Relaxed point defects in SiZn4Te6 (C222)

Each is one defect in a periodic cell, named by the atoms that it adds and removes. Nearby atoms may have rearranged, and its site needn't be the most stable one. Unless it was free, the lattice is the bulk crystal's, which may come from another functional.

One interstitial H atom (HSi6Te36Zn24, charge +1), loosely relaxed in r2SCAN+rVV10:
67
Lattice="-6.0818 0 6.0824 -6.0818 0 -6.0824 -3.0409 -25.983 0" pbc="T T T"
Si -6.09 -0.076 -6.066
Te -7.655 -19.048 -4.598
Te -7.567 -6.888 -4.593
Te -7.611 -24.722 -4.531
Te -7.613 -12.979 -4.547
Te -7.642 -1.31 -4.522
Zn -9.322 -23.297 -3.137
Si -6.017 -20.217 -3.111
Zn -9.14 -17.492 -3.025
Zn -6.098 -14.5 -3.038
Zn -9.125 -11.421 -3.036
Zn -6.078 -8.427 -3.041
Si -9.128 -5.654 -3.034
Zn -6.09 -2.85 -3.031
Te -7.43 -21.899 -1.69
Te -10.718 -24.722 -1.482
Te -4.582 -24.744 -1.519
Te -10.615 -19.083 -1.499
Te -4.527 -19.046 -1.479
Te -7.634 -16.003 -1.492
Te -10.655 -12.971 -1.537
Te -4.569 -12.98 -1.538
Te -7.581 -9.944 -1.501
Te -10.686 -6.892 -1.478
Te -4.604 -6.894 -1.478
Te -7.592 -4.359 -1.497
Te -10.632 -1.322 -1.527
Te -4.552 -1.293 -1.532
H -8.148 -20.738 -0.675
Zn -12.226 -23.168 0.018
Zn -12.162 -17.506 -0.008
Zn -6.097 -17.489 0.006
Zn -3.05 -14.457 -0.004
Zn -9.137 -14.44 0.007
Zn -12.167 -11.472 0.011
Zn -6.08 -11.475 0.008
Zn -9.116 -8.426 -0.002
Zn -3.035 -8.422 0
Zn -9.125 -2.856 0.01
Zn -3.052 -2.847 0.006
Si -6.096 -0.052 0.016
Zn -5.978 -23.311 0.161
Te -10.65 -21.665 1.519
Te -4.547 -21.587 1.491
Te -7.643 -19.075 1.473
Te -10.64 -16.008 1.5
Te -4.552 -16.01 1.506
Te -7.611 -12.97 1.543
Te -10.657 -9.939 1.504
Te -4.573 -9.939 1.501
Te -7.569 -6.891 1.491
Te -10.663 -4.353 1.518
Te -4.582 -4.358 1.512
Te -7.632 -24.718 1.585
Te -7.642 -1.304 1.559
Si -6.108 -20.335 3.049
Zn -9.133 -17.498 3.024
Zn -6.094 -14.499 3.045
Zn -6.076 -8.427 3.04
Si -9.129 -5.655 3.05
Zn -6.092 -2.857 3.044
Zn -9.149 -23.174 3.089
Zn -9.127 -11.416 3.055
Te -7.64 -21.624 4.583
Te -7.627 -16.022 4.575
Te -7.581 -9.938 4.585
Te -7.598 -4.353 4.585

One interstitial H atom (HSi6Te36Zn24, charge -1), loosely relaxed in r2SCAN+rVV10:
67
Lattice="-6.0818 0 6.0824 -6.0818 0 -6.0824 -3.0409 -25.983 0" pbc="T T T"
Te -7.772 -19.067 -4.651
Te -7.58 -6.875 -4.59
Te -7.637 -24.685 -4.513
Te -7.633 -12.972 -4.515
Te -7.633 -1.322 -4.531
Zn -9.179 -17.586 -3.007
Zn -6.122 -14.557 -3.019
Zn -9.128 -11.421 -3.01
Zn -6.08 -8.403 -3.042
Si -9.141 -5.626 -3.032
Zn -6.085 -2.823 -3.038
Zn -9.066 -23.052 -2.913
Te -7.433 -21.486 -1.69
Te -10.642 -24.73 -1.577
Te -4.613 -24.695 -1.494
Te -7.663 -16.042 -1.473
Te -10.645 -12.955 -1.509
Te -4.604 -12.976 -1.523
Te -7.582 -9.911 -1.494
Te -10.691 -6.894 -1.479
Te -4.594 -6.879 -1.482
Te -7.606 -4.345 -1.499
Te -10.645 -1.273 -1.519
Te -4.556 -1.314 -1.531
Te -10.687 -19.074 -1.425
Te -4.483 -19.063 -1.347
Zn -6.209 -23.06 -0.061
Si -9.129 -25.972 0
Si -3.072 -25.963 0.03
Zn -12.178 -23.243 -0.005
Zn -6.132 -17.574 0.047
Zn -12.295 -17.517 0.02
Zn -9.164 -14.51 0.036
Zn -3.085 -14.475 0.028
Zn -12.182 -11.497 0.034
Zn -6.107 -11.476 0.011
Zn -9.129 -8.42 0.008
Zn -3.04 -8.42 0.004
Zn -9.128 -2.787 0.004
Zn -3.045 -2.814 0.002
Te -10.511 -21.829 1.383
Te -7.557 -24.727 1.517
Te -10.67 -16.031 1.537
Te -4.581 -16.008 1.533
Te -7.635 -12.958 1.538
Te -10.67 -9.933 1.515
Te -4.582 -9.939 1.508
Te -7.571 -6.896 1.493
Te -10.653 -4.346 1.508
Te -4.589 -4.34 1.516
Te -7.632 -1.274 1.547
Te -4.621 -21.689 1.575
Te -7.702 -19.073 1.553
H -10.913 -18.999 1.792
Si -11.749 -19.952 2.627
Zn -6.084 -14.473 3.042
Zn -6.085 -8.432 3.047
Si -9.12 -5.625 3.042
Zn -6.084 -2.785 3.044
Zn -9.128 -23.242 3.053
Si -6.131 -20.356 3.082
Zn -9.147 -11.444 3.067
Zn -9.153 -17.522 3.16
Te -7.651 -21.693 4.606
Te -7.625 -15.909 4.576
Te -7.591 -9.947 4.594
Te -7.59 -4.337 4.572

One interstitial H atom (HSi6Te36Zn24, atomic moments summing to 0.6 μB), loosely relaxed in r2SCAN+rVV10:
67
Lattice="-6.0818 0 6.0824 -6.0818 0 -6.0824 -3.0409 -25.983 0" pbc="T T T"
Si -6.158 -0.099 -5.997
Te -7.651 -18.978 -4.674
Te -7.594 -6.869 -4.571
Te -7.682 -24.745 -4.515
Te -7.619 -12.965 -4.541
Te -7.689 -1.373 -4.462
Zn -6.081 -14.515 -3.066
Zn -9.123 -17.505 -3.034
Zn -9.108 -11.391 -3.035
Zn -6.086 -8.397 -3.035
Si -9.155 -5.636 -3.006
Zn -6.107 -2.856 -2.971
Zn -9.142 -23.177 -2.903
Te -7.52 -21.656 -1.591
Te -10.716 -24.748 -1.501
Te -10.604 -19.091 -1.504
Te -4.471 -18.994 -1.487
Te -7.63 -15.988 -1.506
Te -4.581 -12.962 -1.549
Te -10.632 -12.928 -1.546
Te -7.592 -9.897 -1.492
Te -10.711 -6.889 -1.453
Te -4.62 -6.886 -1.454
Te -10.681 -1.328 -1.481
Te -4.594 -1.292 -1.481
Te -4.599 -24.763 -1.445
Te -7.624 -4.372 -1.448
Zn -12.3 -23.253 -0.063
Zn -12.189 -17.436 -0.11
Zn -6.189 -23.184 0.013
Zn -6.115 -17.522 -0.023
Zn -9.131 -14.43 -0.005
Zn -3.064 -14.445 -0.004
Zn -12.176 -11.473 0.01
Zn -6.084 -11.442 -0.02
Zn -9.143 -8.411 0.025
Zn -3.05 -8.409 0.019
Zn -9.161 -2.834 0.042
Zn -3.097 -2.847 0.036
Si -6.145 -0.024 0.071
H -10.541 -19.052 1.402
Te -4.56 -21.715 1.528
Te -7.635 -19.105 1.474
Te -10.614 -15.987 1.479
Te -4.553 -16.015 1.484
Te -7.61 -12.921 1.513
Te -10.682 -9.931 1.516
Te -4.59 -9.925 1.513
Te -7.594 -6.889 1.52
Te -10.69 -4.356 1.549
Te -4.626 -4.366 1.543
Te -7.617 -24.736 1.594
Te -7.682 -1.308 1.602
Te -11.165 -22.072 2.042
Si -11.521 -19.627 2.379
Si -6.058 -20.36 3.012
Zn -6.039 -14.428 2.977
Zn -9.03 -17.449 3.052
Zn -9.133 -11.41 3.053
Zn -6.096 -8.421 3.062
Si -9.148 -5.64 3.075
Zn -6.123 -2.836 3.077
Zn -9.059 -23.246 3.182
Te -7.581 -15.87 4.521
Te -7.63 -21.584 4.594
Te -7.602 -9.933 4.602
Te -7.626 -4.35 4.615
